Relaxed point defects in Th2Se3Te3 (Pm)

Each is one defect in a periodic cell, named by the atoms that it adds and removes. Nearby atoms may have rearranged, and its site needn't be the most stable one. Unless it was free, the lattice is the bulk crystal's, which may come from another functional.

Th in place of one Te atom (Se18Te17Th13, charge -3, atomic moments summing to 0.7 μB), relaxed in r2SCAN+rVV10:
48
Lattice="4.4122 0 10.0979 11.6784 0 0.0043 0 12.9482 0" pbc="T T T"
Th 5.345 0.004 0.141
Te 5.257 4.185 1.702
Te 10.994 4.315 1.691
Te 10.988 8.633 1.684
Te 5.253 8.761 1.7
Te 10.963 12.944 1.683
Se 3.105 0.001 1.888
Se 8.106 4.327 1.854
Se 8.11 8.623 1.851
Se 7.422 0.013 1.962
Se 2.27 4.278 1.987
Se 2.265 8.666 1.986
Th 9.402 2.103 3.306
Th 3.654 6.468 3.342
Th 9.397 10.85 3.309
Th 9.462 6.47 3.449
Th 3.625 2.306 3.648
Th 3.614 10.643 3.647
Se 12.418 2.159 4.531
Se 12.414 10.785 4.536
Se 6.535 2.201 4.618
Se 6.576 6.471 4.588
Se 12.406 6.472 4.554
Se 6.528 10.751 4.611
Se 9.469 0 5.485
Se 9.502 4.254 5.526
Se 9.498 8.693 5.523
Se 3.694 -0.001 5.564
Se 3.688 4.459 5.61
Se 3.684 8.489 5.608
Th 12.482 0.001 6.506
Th 12.429 4.328 6.522
Th 12.429 8.612 6.523
Th 6.581 0.003 6.576
Th 6.62 4.33 6.61
Th 6.611 8.617 6.596
Te 13.94 2.154 8.354
Te 13.933 10.795 8.365
Te 5.158 2.145 8.494
Te 8.062 2.131 8.539
Te 11.045 2.198 8.465
Te 5.17 6.474 8.545
Te 11.004 6.471 8.499
Te 13.852 6.473 8.489
Te 11.039 10.747 8.465
Te 5.156 10.809 8.498
Te 8.059 10.817 8.532
Te 8.031 6.481 8.559

Th in place of one Te atom (Se18Te17Th13, charge -5, atomic moments summing to 0.7 μB), relaxed in r2SCAN+rVV10:
48
Lattice="4.4122 0 10.0979 11.6784 0 0.0043 0 12.9482 0" pbc="T T T"
Th 5.347 0.003 0.088
Te 5.28 4.183 1.739
Te 11.005 4.309 1.739
Te 11.001 8.635 1.735
Te 5.28 8.762 1.736
Te 10.967 12.944 1.685
Se 8.099 8.634 1.847
Se 3.132 0.001 1.884
Se 7.416 0.016 1.945
Se 8.094 4.32 1.852
Se 2.246 4.275 2.018
Se 2.243 8.673 2.02
Th 9.393 2.119 3.297
Th 3.658 6.47 3.3
Th 9.393 10.833 3.299
Th 9.46 6.472 3.42
Th 3.622 2.328 3.632
Th 3.617 10.619 3.626
Se 12.413 2.142 4.543
Se 12.415 10.8 4.548
Se 6.535 2.196 4.63
Se 6.584 6.47 4.606
Se 12.401 6.469 4.573
Se 6.533 10.76 4.622
Se 9.46 0.001 5.474
Se 9.498 4.257 5.523
Se 9.493 8.69 5.521
Se 3.694 4.475 5.596
Se 3.688 8.476 5.597
Se 3.698 12.946 5.551
Th 12.494 -0.001 6.537
Th 12.431 4.316 6.527
Th 12.427 8.62 6.525
Th 6.575 0.005 6.605
Th 6.628 4.322 6.622
Th 6.615 8.627 6.606
Te 13.957 2.172 8.323
Te 11.042 2.193 8.438
Te 11.029 10.745 8.434
Te 13.939 10.767 8.353
Te 8.058 2.121 8.546
Te 5.142 2.173 8.477
Te 5.163 6.472 8.541
Te 10.998 6.466 8.49
Te 13.861 6.478 8.482
Te 5.131 10.79 8.468
Te 8.047 10.821 8.541
Te 8.04 6.49 8.562

Th in place of one Se atom (Se17Te18Th13, charge +2), loosely relaxed in r2SCAN+rVV10:
48
Lattice="4.4122 0 10.0979 11.6784 0 0.0043 0 12.9482 0" pbc="T T T"
Th 1.171 2.092 1.039
Te 11.023 4.347 1.544
Te 10.847 8.582 1.525
Te 5.017 8.687 1.531
Te 10.871 12.649 1.523
Te 3.35 12.935 1.646
Te 5.427 4.213 1.828
Se 2.436 8.597 1.932
Se 8.265 8.59 1.906
Se 8.341 12.92 1.873
Se 2.625 4.288 1.964
Se 8.097 4.256 1.997
Th 9.523 2.159 3.486
Th 9.537 6.414 3.487
Th 3.781 6.459 3.505
Th 9.527 10.674 3.598
Th 3.684 10.61 3.709
Th 3.892 2.248 3.788
Se 12.538 2.085 4.391
Se 12.486 6.435 4.509
Se 6.666 6.533 4.52
Se 6.612 10.719 4.482
Se 12.47 10.717 4.523
Se 6.702 2.062 4.566
Se 9.581 12.919 5.548
Se 9.581 4.272 5.566
Se 9.576 8.54 5.609
Se 3.747 12.865 5.603
Se 3.737 4.43 5.658
Se 3.751 8.493 5.674
Th 12.457 4.307 6.538
Th 6.687 4.393 6.487
Th 6.68 12.815 6.531
Th 6.67 8.582 6.617
Th 12.472 8.552 6.594
Th 12.469 12.876 6.55
Te 4.991 2.134 8.098
Te 10.908 2.105 8.313
Te 8.18 10.743 8.391
Te 13.998 10.74 8.367
Te 8.131 6.424 8.462
Te 13.948 6.405 8.453
Te 7.887 2.185 8.557
Te 5.291 6.401 8.588
Te 11.122 6.386 8.613
Te 5.335 10.773 8.639
Te 11.171 10.766 8.641
Te 13.719 2.143 8.676

Th in place of one Se atom (Se17Te18Th13, charge +4), loosely relaxed in r2SCAN+rVV10:
48
Lattice="4.4122 0 10.0979 11.6784 0 0.0043 0 12.9482 0" pbc="T T T"
Th 2.066 0.009 0.102
Te 10.804 4.322 1.503
Te 10.805 8.619 1.503
Te 4.942 4.281 1.569
Te 4.939 8.66 1.562
Te 4.569 0.001 1.71
Se 8.486 0.001 1.663
Te 11.035 0.001 1.766
Se 2.349 4.173 1.9
Se 8.227 4.329 1.908
Se 8.227 8.622 1.907
Se 2.346 8.767 1.905
Th 9.52 2.22 3.524
Th 3.582 6.474 3.462
Th 9.516 6.474 3.521
Th 9.522 10.727 3.521
Th 3.66 2.317 3.748
Th 3.661 10.631 3.741
Se 6.565 6.475 4.413
Se 6.591 10.7 4.446
Se 6.592 2.244 4.453
Se 12.441 2.182 4.535
Se 12.406 6.47 4.534
Se 12.442 10.766 4.532
Se 9.509 12.946 5.516
Se 9.514 4.313 5.608
Se 9.513 8.635 5.606
Se 3.666 12.945 5.58
Se 3.7 4.453 5.658
Se 3.694 8.495 5.655
Th 6.594 12.945 6.264
Th 6.623 4.438 6.491
Th 6.617 8.512 6.491
Th 12.398 4.347 6.615
Th 12.396 8.597 6.609
Th 12.38 12.944 6.559
Te 8.067 2.041 8.365
Te 13.863 2.084 8.416
Te 8.094 6.463 8.421
Te 13.91 6.466 8.438
Te 13.857 10.829 8.421
Te 8.054 10.886 8.375
Te 5.119 2.227 8.492
Te 5.112 10.759 8.48
Te 5.255 6.491 8.611
Te 11.026 2.198 8.68
Te 11.083 6.491 8.676
Te 11.016 10.801 8.664

Th in place of one Se atom (Se17Te18Th13, charge +6), relaxed in r2SCAN+rVV10:
48
Lattice="4.4122 0 10.0979 11.6784 0 0.0043 0 12.9482 0" pbc="T T T"
Te 5.115 8.243 1.288
Te 5.032 0.2 1.463
Te 4.92 4.16 1.533
Te 10.664 4.32 1.471
Te 10.713 8.661 1.537
Te 10.773 0.076 1.573
Se 2.427 8.279 1.58
Se 2.344 4.102 1.941
Se 8.173 0.037 1.989
Se 2.44 0.14 2.014
Se 8.108 4.334 1.974
Se 8.129 8.744 1.965
Th 3.689 10.57 2.665
Th 3.629 6.335 3.435
Th 9.414 6.496 3.502
Th 9.495 10.852 3.511
Th 9.445 2.239 3.563
Th 3.692 2.204 3.735
Se 12.371 6.535 4.395
Se 6.535 6.542 4.496
Se 12.383 2.098 4.62
Se 6.57 2.113 4.719
Se 12.692 11.027 4.685
Se 6.082 11.161 4.779
Se 3.623 8.547 5.407
Se 9.403 0.001 5.632
Se 9.529 4.391 5.586
Se 9.438 8.731 5.558
Se 3.687 4.482 5.651
Th 3.523 11.204 6.245
Th 12.416 4.433 6.427
Th 6.588 8.627 6.541
Th 12.279 8.56 6.494
Th 6.632 4.44 6.559
Th 12.003 0.18 6.807
Th 6.801 0.21 6.969
Te 3.493 1.255 6.972
Te 13.887 6.504 8.34
Te 8.069 6.564 8.387
Te 10.799 10.689 8.392
Te 8.399 2.469 8.452
Te 11.069 6.469 8.55
Te 5.229 6.585 8.578
Te 11.332 2.458 8.773
Te 5.075 10.724 8.834
Te 7.893 10.742 8.833
Te 13.559 10.761 8.876
Te 5.532 2.367 8.962

Th in place of one Se atom (Se17Te18Th13, charge -2, atomic moments summing to 1.2 μB), loosely relaxed in r2SCAN+rVV10:
48
Lattice="4.4122 0 10.0979 11.6784 0 0.0043 0 12.9482 0" pbc="T T T"
Te 10.997 4.313 1.63
Te 10.988 8.639 1.627
Te 4.645 0.001 1.691
Te 5.135 4.291 1.686
Te 5.131 8.662 1.684
Se 8.201 0.002 1.944
Se 2.233 4.236 1.916
Se 8.194 4.321 1.89
Se 8.194 8.628 1.889
Se 2.234 8.714 1.915
Te 11.638 12.945 1.959
Th 9.493 2.091 3.356
Th 3.576 6.477 3.388
Th 9.492 10.859 3.357
Th 9.496 6.475 3.471
Th 3.611 2.295 3.628
Th 3.606 10.657 3.626
Se 6.529 10.725 4.45
Se 6.53 2.222 4.453
Se 6.553 6.474 4.455
Se 12.419 2.213 4.637
Se 12.387 6.472 4.601
Se 12.416 10.733 4.637
Se 3.609 0.001 5.524
Se 9.536 0.002 5.52
Se 9.501 4.275 5.528
Se 9.505 8.675 5.527
Se 3.655 4.436 5.606
Se 3.651 8.515 5.605
Th 6.58 -0.001 6.361
Th 6.6 4.352 6.462
Th 6.6 8.598 6.462
Th 12.381 4.321 6.637
Th 12.382 8.626 6.637
Th 12.403 12.946 6.601
Te 5.069 2.182 8.359
Te 8.06 2.173 8.389
Te 8.066 6.471 8.38
Te 5.073 10.769 8.367
Te 8.066 10.773 8.376
Te 13.846 2.137 8.55
Te 13.893 6.47 8.484
Te 13.849 10.808 8.536
Te 10.962 2.128 8.551
Te 5.239 6.481 8.562
Te 10.964 10.822 8.564
Te 11.044 6.478 8.685
Th 6.539 12.945 10.055

Th in place of one Se atom (Se17Te18Th13, charge -4, atomic moments summing to 2.6 μB), loosely relaxed in r2SCAN+rVV10:
48
Lattice="4.4122 0 10.0979 11.6784 0 0.0043 0 12.9482 0" pbc="T T T"
Te 4.618 -0.001 1.684
Te 5.184 4.312 1.725
Te 11.033 4.321 1.675
Te 5.186 8.641 1.723
Te 11.023 8.628 1.667
Se 2.206 4.253 1.928
Se 8.162 4.336 1.906
Se 8.164 8.615 1.897
Se 2.206 8.698 1.928
Te 11.637 12.945 1.946
Se 8.192 0.002 1.954
Th 9.493 2.112 3.343
Th 9.49 10.838 3.344
Th 3.584 6.477 3.371
Th 9.487 6.475 3.463
Th 3.614 2.323 3.605
Th 3.608 10.63 3.601
Se 6.532 2.219 4.455
Se 6.561 6.476 4.507
Se 6.528 10.726 4.451
Se 12.421 2.199 4.64
Se 12.386 6.472 4.627
Se 12.416 10.748 4.638
Se 3.607 0 5.491
Se 9.538 0.001 5.493
Se 9.502 4.271 5.529
Se 9.504 8.679 5.527
Se 3.652 4.437 5.604
Se 3.647 8.516 5.604
Th 6.575 -0.001 6.369
Th 6.602 4.329 6.495
Th 6.599 8.62 6.497
Th 12.382 4.306 6.646
Th 12.383 8.641 6.644
Th 12.405 12.946 6.633
Te 5.055 2.183 8.322
Te 8.076 2.163 8.34
Te 5.056 10.768 8.324
Te 8.078 10.783 8.337
Te 8.068 6.472 8.405
Te 10.97 2.137 8.545
Te 13.841 2.156 8.538
Te 13.897 6.473 8.487
Te 10.969 10.805 8.547
Te 13.841 10.796 8.532
Te 5.227 6.479 8.568
Te 11.035 6.477 8.675
Th 6.528 12.946 9.983

Th in place of one Se atom (Se17Te18Th13, charge +3, atomic moments summing to 0.7 μB), loosely relaxed in r2SCAN+rVV10:
48
Lattice="4.4122 0 10.0979 11.6784 0 0.0043 0 12.9482 0" pbc="T T T"
Th 1.207 2.045 0.974
Te 10.934 4.342 1.51
Te 10.845 8.582 1.535
Te 5.017 8.691 1.532
Te 10.867 12.65 1.535
Te 3.345 12.936 1.637
Te 5.356 4.204 1.723
Se 2.585 4.308 1.915
Se 2.434 8.603 1.928
Se 8.265 8.579 1.92
Se 8.353 12.94 1.882
Se 8.154 4.242 2.009
Th 3.776 6.486 3.509
Th 9.546 6.45 3.542
Th 9.543 2.123 3.56
Th 9.522 10.667 3.602
Th 3.681 10.6 3.714
Th 3.881 2.239 3.806
Se 12.545 2.092 4.378
Se 6.701 2.075 4.549
Se 12.489 6.436 4.507
Se 6.665 6.526 4.504
Se 6.609 10.712 4.479
Se 12.469 10.715 4.524
Se 9.587 4.277 5.584
Se 3.742 4.438 5.639
Se 9.578 8.555 5.634
Se 3.748 12.867 5.596
Se 9.586 12.897 5.575
Se 3.751 8.49 5.68
Th 12.465 4.315 6.548
Th 6.696 4.408 6.493
Th 6.681 12.805 6.526
Th 6.667 8.583 6.623
Th 12.476 8.559 6.606
Th 12.474 12.864 6.558
Te 4.987 2.147 8.07
Te 10.919 2.115 8.315
Te 8.178 10.741 8.397
Te 14.001 10.738 8.379
Te 7.89 2.174 8.546
Te 8.138 6.43 8.462
Te 13.958 6.407 8.453
Te 5.298 6.399 8.599
Te 11.13 6.39 8.623
Te 5.335 10.787 8.643
Te 11.172 10.773 8.649
Te 13.733 2.117 8.673

Th in place of one Se atom (Se17Te18Th13, charge +5, atomic moments summing to 0.6 μB), relaxed in r2SCAN+rVV10:
48
Lattice="4.4122 0 10.0979 11.6784 0 0.0043 0 12.9482 0" pbc="T T T"
Te 5.124 8.253 1.287
Te 5.032 0.203 1.474
Te 10.662 4.312 1.483
Te 10.701 8.668 1.549
Te 10.741 0.079 1.568
Te 4.946 4.169 1.555
Se 2.435 8.278 1.59
Se 8.143 0.04 1.995
Se 2.429 0.134 2.003
Se 2.354 4.137 1.958
Se 8.104 4.346 1.987
Se 8.118 8.73 1.976
Th 3.687 10.573 2.677
Th 3.648 6.329 3.449
Th 9.422 6.492 3.519
Th 9.459 10.859 3.523
Th 9.428 2.235 3.574
Th 3.667 2.211 3.731
Se 12.375 6.529 4.403
Se 6.547 6.542 4.514
Se 12.355 2.119 4.581
Se 6.553 2.126 4.702
Se 12.683 10.997 4.669
Se 6.104 11.138 4.773
Se 3.635 8.537 5.413
Se 9.536 4.386 5.59
Se 9.443 8.731 5.562
Se 9.375 12.942 5.627
Se 3.693 4.477 5.661
Th 3.525 11.209 6.228
Th 12.428 4.411 6.444
Th 12.295 8.557 6.491
Th 6.647 4.422 6.579
Th 6.593 8.629 6.556
Th 12.002 0.19 6.784
Te 3.429 1.207 6.878
Th 6.746 0.253 6.971
Te 13.896 6.516 8.345
Te 8.077 6.568 8.399
Te 10.804 10.671 8.379
Te 8.393 2.446 8.489
Te 11.075 6.455 8.542
Te 5.235 6.571 8.579
Te 11.461 2.436 8.755
Te 5.073 10.692 8.828
Te 7.895 10.804 8.82
Te 5.552 2.417 8.927
Te 13.563 10.784 8.866

Th in place of one Se atom (Se17Te18Th13, charge -1, atomic moments summing to 1.9 μB), loosely relaxed in r2SCAN+rVV10:
48
Lattice="4.4122 0 10.0979 11.6784 0 0.0043 0 12.9482 0" pbc="T T T"
Te 10.81 8.618 1.495
Te 10.986 4.324 1.621
Te 4.918 8.661 1.559
Te 5.122 4.3 1.679
Te 4.649 12.923 1.703
Se 2.256 4.25 1.924
Se 8.204 4.338 1.886
Se 8.232 8.627 1.895
Se 2.323 8.729 1.916
Te 11.639 0.007 1.97
Se 8.206 12.943 1.957
Th 9.496 2.1 3.353
Th 9.507 10.893 3.39
Th 3.585 6.433 3.461
Th 9.503 6.438 3.518
Th 3.618 2.279 3.615
Th 3.623 10.71 3.696
Se 6.557 6.48 4.434
Se 6.536 10.726 4.442
Se 6.534 2.214 4.457
Se 12.429 2.208 4.633
Se 12.395 6.476 4.593
Se 12.429 10.736 4.617
Se 9.535 0.019 5.527
Se 9.501 4.257 5.548
Se 9.513 8.678 5.52
Se 3.619 0.026 5.557
Se 3.659 4.399 5.626
Se 3.658 8.521 5.609
Th 6.589 0.002 6.384
Th 6.601 4.352 6.458
Th 6.603 8.597 6.472
Th 12.4 0 6.609
Th 12.382 4.31 6.634
Th 12.382 8.639 6.644
Te 8.079 10.766 8.339
Te 5.085 2.197 8.381
Te 8.05 2.205 8.412
Te 8.079 6.466 8.356
Te 13.903 6.466 8.449
Te 5.077 10.744 8.353
Te 13.853 10.821 8.522
Te 10.967 2.126 8.566
Te 13.844 2.145 8.57
Te 5.253 6.469 8.571
Te 10.975 10.822 8.564
Te 11.056 6.47 8.684
Th 6.546 12.912 10.045

Th in place of one Se atom (Se17Te18Th13, charge -3, atomic moments summing to 1.9 μB), loosely relaxed in r2SCAN+rVV10:
48
Lattice="4.4122 0 10.0979 11.6784 0 0.0043 0 12.9482 0" pbc="T T T"
Te 11.008 4.32 1.646
Te 11 8.628 1.637
Te 4.629 0.007 1.696
Te 5.151 4.301 1.698
Te 5.155 8.651 1.695
Se 2.229 4.243 1.922
Se 8.184 4.332 1.901
Se 8.18 8.62 1.891
Se 2.224 8.7 1.922
Se 8.194 0.005 1.958
Te 11.634 12.944 1.955
Th 9.495 2.099 3.356
Th 3.584 6.478 3.395
Th 9.491 10.851 3.352
Th 9.493 6.476 3.48
Th 3.613 2.304 3.629
Th 3.605 10.648 3.616
Se 6.526 10.728 4.448
Se 6.531 2.222 4.451
Se 6.557 6.475 4.482
Se 12.421 2.202 4.636
Se 12.389 6.468 4.613
Se 12.416 10.743 4.633
Se 9.503 4.274 5.531
Se 9.502 8.68 5.529
Se 3.608 12.946 5.508
Se 9.536 12.947 5.501
Se 3.653 4.437 5.609
Se 3.649 8.519 5.606
Th 6.576 0.001 6.371
Th 6.602 4.333 6.487
Th 6.597 8.616 6.483
Th 12.382 4.302 6.647
Th 12.381 8.638 6.64
Th 12.402 12.945 6.628
Te 5.058 2.189 8.326
Te 8.078 2.163 8.338
Te 5.062 10.77 8.342
Te 8.069 6.474 8.387
Te 8.069 10.772 8.358
Te 10.969 2.132 8.55
Te 13.844 2.14 8.539
Te 13.896 6.471 8.478
Te 13.841 10.793 8.536
Te 5.238 6.485 8.571
Te 10.964 10.808 8.553
Te 11.044 6.479 8.681
Th 6.534 0.015 10.006

Th in place of one Se atom (Se17Te18Th13, charge -5, atomic moments summing to 1.9 μB), loosely relaxed in r2SCAN+rVV10:
48
Lattice="4.4122 0 10.0979 11.6784 0 0.0043 0 12.9482 0" pbc="T T T"
Te 4.608 0 1.68
Te 11.041 4.317 1.691
Te 5.202 8.64 1.75
Te 11.038 8.632 1.692
Te 5.201 4.312 1.752
Se 8.193 0.003 1.949
Se 2.19 4.254 1.938
Se 8.158 4.332 1.905
Se 8.149 8.618 1.907
Se 2.193 8.696 1.933
Te 11.639 12.946 1.941
Th 9.491 2.12 3.338
Th 3.583 6.476 3.35
Th 9.49 10.829 3.335
Th 9.485 6.477 3.446
Th 3.614 2.338 3.591
Th 3.608 10.615 3.589
Se 6.534 2.22 4.457
Se 6.564 6.475 4.526
Se 6.53 10.726 4.456
Se 12.419 2.196 4.643
Se 12.383 6.471 4.641
Se 12.416 10.749 4.642
Se 3.604 0.002 5.473
Se 9.541 -0.001 5.482
Se 9.501 4.272 5.528
Se 9.504 8.678 5.527
Se 3.651 4.439 5.603
Se 3.646 8.511 5.602
Th 6.574 -0.001 6.367
Th 6.603 4.322 6.505
Th 6.6 8.628 6.506
Th 12.409 12.945 6.643
Th 12.383 4.299 6.651
Th 12.385 8.648 6.651
Te 5.05 2.17 8.304
Te 8.083 2.153 8.33
Te 5.048 10.782 8.301
Te 8.086 10.797 8.325
Te 8.069 6.473 8.411
Te 10.966 2.134 8.543
Te 13.842 2.155 8.534
Te 13.898 6.471 8.492
Te 10.967 10.808 8.544
Te 13.844 10.794 8.53
Te 5.225 6.48 8.574
Te 11.034 6.477 8.677
Th 6.527 12.945 9.963

Te in place of one Th atom (Se18Te19Th11, charge -2), loosely relaxed in r2SCAN+rVV10:
48
Lattice="4.4122 0 10.0979 11.6784 0 0.0043 0 12.9482 0" pbc="T T T"
Te 4.975 12.938 1.432
Te 4.881 4.348 1.511
Te 10.813 4.306 1.526
Te 4.895 8.569 1.519
Te 10.814 8.615 1.521
Te 10.833 12.939 1.519
Se 8.233 4.324 1.95
Se 8.235 8.612 1.948
Se 2.4 12.94 1.887
Se 8.242 12.939 1.873
Se 2.312 4.355 1.998
Se 2.325 8.585 1.989
Th 3.677 2.136 3.509
Th 9.5 6.467 3.549
Th 3.682 10.792 3.511
Th 9.524 2.123 3.553
Th 3.624 6.466 3.618
Th 9.531 10.806 3.556
Se 6.625 2.241 4.439
Se 6.63 10.686 4.44
Se 12.44 2.134 4.512
Se 6.581 6.464 4.496
Se 12.407 6.48 4.525
Se 12.449 10.788 4.507
Se 4.04 12.939 5.345
Se 9.464 12.938 5.499
Se 3.675 4.27 5.596
Se 9.504 4.306 5.57
Se 9.503 8.627 5.577
Se 3.672 8.661 5.601
Th 6.687 12.937 6.444
Th 12.376 4.248 6.491
Th 6.578 4.286 6.532
Th 6.58 8.641 6.532
Th 12.381 8.697 6.51
Te 12.8 -0.001 6.739
Te 10.92 6.481 8.261
Te 13.695 2.023 8.438
Te 8.073 2.112 8.398
Te 5.082 6.468 8.368
Te 8.066 10.815 8.404
Te 5.19 2.164 8.462
Te 7.926 6.461 8.525
Te 13.727 6.458 8.528
Te 5.188 10.765 8.459
Te 13.689 10.931 8.453
Te 10.981 2.67 8.867
Te 10.981 10.276 8.865

Te in place of one Th atom (Se18Te19Th11, charge -4), loosely relaxed in r2SCAN+rVV10:
48
Lattice="4.4122 0 10.0979 11.6784 0 0.0043 0 12.9482 0" pbc="T T T"
Se 1.914 5.365 1.337
Se 2.353 12.315 1.525
Te 5.321 4.324 1.551
Te 4.888 8.637 1.582
Te 10.868 8.597 1.612
Te 10.904 4.383 1.66
Te 11.028 12.945 1.715
Te 4.75 0.232 1.858
Se 8.26 8.598 1.94
Se 8.327 12.908 1.904
Se 8.263 4.189 2.033
Se 2.357 8.613 2.095
Te 2.972 3.146 2.206
Th 3.625 6.212 3.482
Th 9.536 2.115 3.645
Th 9.493 6.402 3.582
Th 9.532 10.79 3.554
Th 3.651 10.836 3.65
Se 6.606 6.452 4.502
Se 6.613 10.785 4.481
Se 6.678 2.093 4.571
Se 12.395 6.421 4.603
Se 12.421 10.74 4.574
Se 12.352 2.118 4.667
Se 3.682 8.531 5.571
Se 9.544 8.615 5.598
Se 9.544 12.845 5.649
Se 9.54 4.323 5.661
Se 3.689 4.381 5.745
Se 3.666 12.855 5.712
Th 6.533 4.257 6.487
Th 6.581 8.606 6.477
Th 6.544 12.935 6.521
Th 12.486 4.252 6.585
Th 12.456 8.585 6.573
Th 12.502 12.921 6.571
Te 8.022 6.414 8.342
Te 8.059 10.729 8.345
Te 8.094 2.119 8.357
Te 13.946 2.103 8.464
Te 13.86 6.441 8.501
Te 5.19 6.536 8.454
Te 5.228 10.721 8.536
Te 13.901 10.708 8.464
Te 5.274 2.152 8.646
Te 11.02 6.495 8.567
Te 11.064 10.773 8.615
Te 11.108 2.104 8.653

Te in place of one Th atom (Se18Te19Th11, charge -1, atomic moments summing to 0.7 μB), loosely relaxed in r2SCAN+rVV10:
48
Lattice="4.4122 0 10.0979 11.6784 0 0.0043 0 12.9482 0" pbc="T T T"
Te 10.797 4.292 1.522
Te 4.919 4.35 1.547
Te 4.916 8.582 1.548
Te 10.795 8.638 1.518
Te 4.958 12.933 1.477
Te 10.819 12.936 1.54
Se 8.221 4.309 1.943
Se 8.219 8.628 1.943
Se 2.38 12.942 1.903
Se 8.227 12.939 1.877
Se 2.34 4.339 1.952
Se 2.337 8.603 1.953
Th 3.657 2.144 3.517
Th 9.492 6.468 3.533
Th 3.654 10.788 3.523
Th 9.499 2.116 3.563
Th 3.629 6.47 3.588
Th 9.5 10.816 3.569
Se 12.433 2.101 4.536
Se 6.588 2.202 4.461
Se 6.579 6.467 4.485
Se 12.407 6.474 4.502
Se 6.587 10.728 4.462
Se 12.433 10.822 4.538
Se 3.914 12.944 5.442
Se 9.448 12.941 5.525
Se 3.668 4.287 5.581
Se 9.502 4.314 5.562
Se 3.668 8.646 5.59
Se 9.502 8.619 5.568
Th 6.576 4.3 6.519
Th 12.385 4.263 6.482
Th 6.58 8.633 6.519
Th 12.39 8.669 6.502
Th 6.658 12.939 6.481
Te 12.788 12.94 6.724
Te 10.939 6.467 8.323
Te 13.788 2.043 8.422
Te 8.076 2.122 8.38
Te 5.1 6.47 8.384
Te 8.076 10.809 8.386
Te 13.79 10.898 8.439
Te 5.214 2.184 8.504
Te 13.76 6.449 8.501
Te 7.942 6.464 8.503
Te 5.214 10.748 8.507
Te 11.019 2.522 8.752
Te 11.018 10.418 8.756

Te in place of one Th atom (Se18Te19Th11, charge -3, atomic moments summing to 0.6 μB), loosely relaxed in r2SCAN+rVV10:
48
Lattice="4.4122 0 10.0979 11.6784 0 0.0043 0 12.9482 0" pbc="T T T"
Te 5.188 4.456 1.398
Te 4.897 8.604 1.603
Te 10.821 8.637 1.604
Se 2.36 12.287 1.57
Te 4.859 12.901 1.587
Te 10.92 0.031 1.675
Te 10.962 4.373 1.679
Se 2.031 4.845 1.689
Se 8.304 12.927 1.906
Se 8.219 4.312 2.007
Se 8.227 8.633 1.962
Se 2.355 8.553 2.071
Te 3.429 2.513 2.249
Th 9.506 2.186 3.631
Th 3.627 6.317 3.604
Th 9.487 6.444 3.589
Th 9.502 10.802 3.586
Th 3.637 10.801 3.661
Se 6.584 6.47 4.532
Se 6.59 10.765 4.502
Se 6.653 2.162 4.559
Se 12.341 2.179 4.602
Se 12.384 6.49 4.604
Se 12.398 10.749 4.553
Se 3.669 8.565 5.629
Se 9.52 8.633 5.624
Se 3.666 12.906 5.603
Se 9.527 12.905 5.622
Se 3.667 4.393 5.717
Se 9.522 4.363 5.667
Th 6.523 0.02 6.487
Th 12.485 0.022 6.509
Th 6.525 4.28 6.525
Th 6.563 8.62 6.535
Th 12.469 4.287 6.563
Th 12.431 8.629 6.602
Te 8.081 2.135 8.321
Te 8.05 10.776 8.316
Te 13.935 2.133 8.419
Te 8.043 6.458 8.353
Te 13.893 10.787 8.43
Te 13.884 6.465 8.465
Te 5.216 10.762 8.54
Te 11.1 2.131 8.625
Te 5.222 6.532 8.59
Te 11.049 6.519 8.615
Te 11.055 10.814 8.592
Te 5.266 2.148 8.65

Te in place of one Se atom (Se17Te19Th12, charge +2), relaxed in r2SCAN+rVV10:
48
Lattice="4.4122 0 10.0979 11.6784 0 0.0043 0 12.9482 0" pbc="T T T"
Te 4.943 4.33 1.52
Te 10.771 4.278 1.457
Te 4.937 8.584 1.517
Te 10.771 8.616 1.462
Te 4.942 12.924 1.523
Te 10.776 12.928 1.488
Se 2.356 4.345 1.903
Se 8.201 4.311 1.898
Se 2.353 8.598 1.907
Se 8.2 8.634 1.898
Se 2.362 12.945 1.932
Se 8.2 12.947 1.907
Th 3.639 2.188 3.489
Th 9.476 2.155 3.517
Th 3.644 6.466 3.548
Th 9.477 6.47 3.508
Th 3.642 10.745 3.491
Th 9.477 10.783 3.514
Se 6.586 2.129 4.521
Se 12.396 2.141 4.503
Se 6.575 6.466 4.487
Se 12.398 6.477 4.462
Se 6.587 10.802 4.517
Se 12.397 10.819 4.499
Se 3.675 4.3 5.586
Se 9.513 4.321 5.556
Se 3.681 8.634 5.584
Se 9.514 8.622 5.555
Se 9.518 12.943 5.574
Te 3.688 12.945 5.761
Th 6.582 4.305 6.504
Th 12.405 4.329 6.481
Th 6.589 8.616 6.503
Th 12.411 8.643 6.475
Th 12.314 0.013 6.582
Th 6.71 12.927 6.597
Te 13.871 2.173 8.415
Te 8.073 6.455 8.375
Te 13.9 6.459 8.367
Te 8.112 10.693 8.426
Te 13.912 10.722 8.392
Te 8.075 2.203 8.453
Te 5.258 2.244 8.623
Te 11.061 2.264 8.599
Te 5.253 6.54 8.603
Te 11.084 6.525 8.592
Te 5.303 10.845 8.649
Te 11.106 10.76 8.638
